Relaxed structures from a DFT study of a free-standing (0001) film of 6 cation layers cut from wurtzite (P63mc) ZnO; 2×2 cell, with 2 × (Cl⁻ added on the positive face and H⁺ added on the negative face) per 36 Å² cell

They can include metastable forms, forms that only their symmetry keeps from distorting, and reference structures, such as a clean host or a free molecule. Many lattices were held, and may come from another functional. Learned potentials proposed many of the starting structures, and made any amorphous part.

A film (2 Cl, 2 H, 24 O and 24 Zn atoms), relaxed in r2SCAN+rVV10:
52
Lattice="6.4613 0 0 3.2307 5.5957 0 0 0 30.4" pbc="T T F"
H 3.271 1.86 7.007
H 8.116 4.654 7.005
O 4.877 4.651 7.949
O 3.252 1.848 7.971
O 6.493 1.855 7.955
O 8.098 4.645 7.969
Zn 1.529 0.852 8.555
Zn 4.97 0.973 8.624
Zn 6.375 3.653 8.557
Zn 3.355 3.774 8.626
O 1.631 0.907 10.551
O 4.845 0.898 10.561
O 3.23 3.701 10.562
O 6.478 3.711 10.553
Zn 3.227 1.832 11.21
Zn 6.483 1.847 11.187
Zn 4.868 4.643 11.199
Zn 8.074 4.629 11.224
O 3.242 1.842 13.168
O 6.472 1.841 13.154
O 4.857 4.636 13.17
O 8.089 4.637 13.185
Zn 1.623 0.912 13.804
Zn 4.86 0.916 13.807
Zn 3.246 3.7 13.824
Zn 6.47 3.697 13.82
O 1.627 0.923 15.766
O 4.859 0.924 15.769
O 3.243 3.694 15.791
O 6.472 3.693 15.788
Zn 3.243 1.823 16.45
Zn 4.858 4.657 16.397
Zn 8.088 4.656 16.394
Zn 6.475 1.823 16.451
O 3.242 1.808 18.421
O 6.473 1.808 18.422
O 4.858 4.684 18.355
O 8.088 4.684 18.354
Zn 3.242 3.713 18.918
Zn 6.473 3.714 18.92
Zn 1.627 0.91 19.138
Zn 4.857 0.909 19.137
O 3.241 3.735 20.853
O 6.472 3.736 20.854
O 1.626 0.894 21.147
O 4.856 0.894 21.145
Zn 4.856 4.581 21.555
Zn 8.087 4.582 21.555
Zn 3.24 1.965 21.762
Zn 6.471 1.965 21.762
Cl 4.858 3.038 23.395
Cl 8.089 3.041 23.395

A film (2 Cl, 2 H, 24 O and 24 Zn atoms), relaxed in r2SCAN+rVV10:
52
Lattice="6.4613 0 0 3.2307 5.5957 0 0 0 30.8" pbc="T T F"
H 3.253 1.892 6.992
H 8.103 4.684 6.992
O 6.483 1.887 7.939
O 4.865 4.684 7.932
O 3.239 1.881 7.956
O 8.086 4.677 7.956
Zn 1.517 0.884 8.543
Zn 6.361 3.685 8.543
Zn 4.958 1.007 8.607
Zn 3.345 3.807 8.611
O 1.618 0.937 10.54
O 4.831 0.929 10.543
O 3.219 3.729 10.548
O 6.461 3.74 10.54
Zn 3.214 1.861 11.2
Zn 6.469 1.875 11.173
Zn 4.853 4.673 11.192
Zn 8.06 4.659 11.2
O 6.459 1.867 13.142
O 3.229 1.868 13.158
O 4.844 4.665 13.163
O 8.076 4.665 13.158
Zn 1.61 0.941 13.799
Zn 4.848 0.937 13.793
Zn 3.226 3.731 13.803
Zn 6.463 3.727 13.799
O 4.845 0.936 15.752
O 1.613 0.951 15.765
O 3.216 3.726 15.768
O 6.473 3.724 15.765
Zn 3.241 1.86 16.421
Zn 6.447 1.86 16.424
Zn 4.845 4.666 16.354
Zn 8.075 4.681 16.422
O 4.844 4.668 18.305
O 3.262 1.849 18.391
O 6.425 1.85 18.393
O 8.074 4.706 18.391
Zn 1.613 0.923 18.962
Zn 3.24 3.741 18.961
Zn 6.447 3.742 18.962
Zn 4.843 0.936 19.156
O 1.611 0.915 20.903
O 3.248 3.747 20.902
O 6.438 3.747 20.903
O 4.842 0.938 21.236
Zn 3.145 1.918 21.633
Zn 6.539 1.918 21.633
Zn 8.074 4.574 21.632
Zn 4.843 4.668 21.637
Cl 8.075 2.805 23.326
Cl 4.847 4.67 23.808
